Relaxed crystal structures

GaGe2Te (P-3m1), relaxed in r2SCAN:
{"group": "P-3m1", "cell": {"a": 4.052, "c": 15.3}, "sites": [["Ge", "2c", 0, 0, 0.0803], ["Ge", "2d", "1/3", "2/3", 0.1329], ["Ga", "2d", "1/3", "2/3", 0.292], ["Te", "2d", "2/3", "1/3", 0.3748]]}

Ge2Sb (R-3m), relaxed in r2SCAN:
{"group": "R-3m", "cell": {"a": 4.07, "c": 35.348}, "sites": [["Ge", "6c", 0, 0, 0.3445], ["Ge", "6c", 0, 0, 0.4139], ["Sb", "6c", 0, 0, 0.1155]]}

Ge6Sb (R-3m), relaxed in r2SCAN:
{"group": "R-3m", "cell": {"a": 4.024, "c": 75.248}, "sites": [["Ge", "6c", 0, 0, 0.3388], ["Ge", "6c", 0, 0, 0.3717], ["Ge", "6c", 0, 0, 0.7159], ["Ge", "6c", 0, 0, 0.7489], ["Ge", "6c", 0, 0, 0.4263], ["Ge", "6c", 0, 0, 0.4588], ["Sb", "6c", 0, 0, 0.1421]]}

SrIn2Ge6As2 (P-3m1), relaxed in r2SCAN:
{"group": "P-3m1", "cell": {"a": 4.101, "c": 19.132}, "sites": [["Ge", "2d", "1/3", "2/3", 0.0209], ["Ge", "2d", "1/3", "2/3", 0.1506], ["Ge", "2d", "2/3", "1/3", 0.1923], ["In", "2d", "2/3", "1/3", 0.33], ["As", "2d", "1/3", "2/3", 0.3941], ["Sr", "1b", 0, 0, 0.5]]}

BaIn2Ge6As2 (P-3m1), relaxed in r2SCAN:
{"group": "P-3m1", "cell": {"a": 4.132, "c": 19.42}, "sites": [["Ge", "2d", "1/3", "2/3", 0.0203], ["Ge", "2d", "1/3", "2/3", 0.1483], ["Ge", "2d", "2/3", "1/3", 0.1888], ["In", "2d", "2/3", "1/3", 0.3247], ["As", "2d", "1/3", "2/3", 0.3863], ["Ba", "1b", 0, 0, 0.5]]}

BaIn2Ge6As2 (R-3m), relaxed in r2SCAN:
{"group": "R-3m", "cell": {"a": 4.145, "c": 57.947}, "sites": [["Ge", "6c", 0, 0, 0.34], ["Ge", "6c", 0, 0, 0.3826], ["Ge", "6c", 0, 0, 0.0627], ["In", "6c", 0, 0, 0.1081], ["As", "6c", 0, 0, 0.7953], ["Ba", "3b", 0, 0, 0.5]]}

BaIn2Ge6As2 (R-3m), relaxed in r2SCAN:
{"group": "R-3m", "cell": {"a": 4.145, "c": 115.85}, "sites": [["Ge", "6c", 0, 0, 0.0106], ["Ge", "6c", 0, 0, 0.3507], ["Ge", "6c", 0, 0, 0.372], ["Ge", "6c", 0, 0, 0.712], ["Ge", "6c", 0, 0, 0.7333], ["Ge", "6c", 0, 0, 0.0733], ["In", "6c", 0, 0, 0.096], ["As", "6c", 0, 0, 0.4396], ["Ba", "6c", 0, 0, 0.792], ["As", "6c", 0, 0, 0.1443], ["In", "6c", 0, 0, 0.488]]}

BaIn2Ge6As2 (P63/mmc), relaxed in r2SCAN:
{"group": "P6_3/mmc", "cell": {"a": 4.134, "c": 38.729}, "sites": [["Ge", "4f", "1/3", "2/3", 0.01], ["Ge", "4f", "1/3", "2/3", 0.0737], ["Ge", "4e", 0, 0, 0.0938], ["In", "4e", 0, 0, 0.1618], ["As", "4f", "2/3", "1/3", 0.1927], ["Ba", "2c", "1/3", "2/3", 0.25]]}
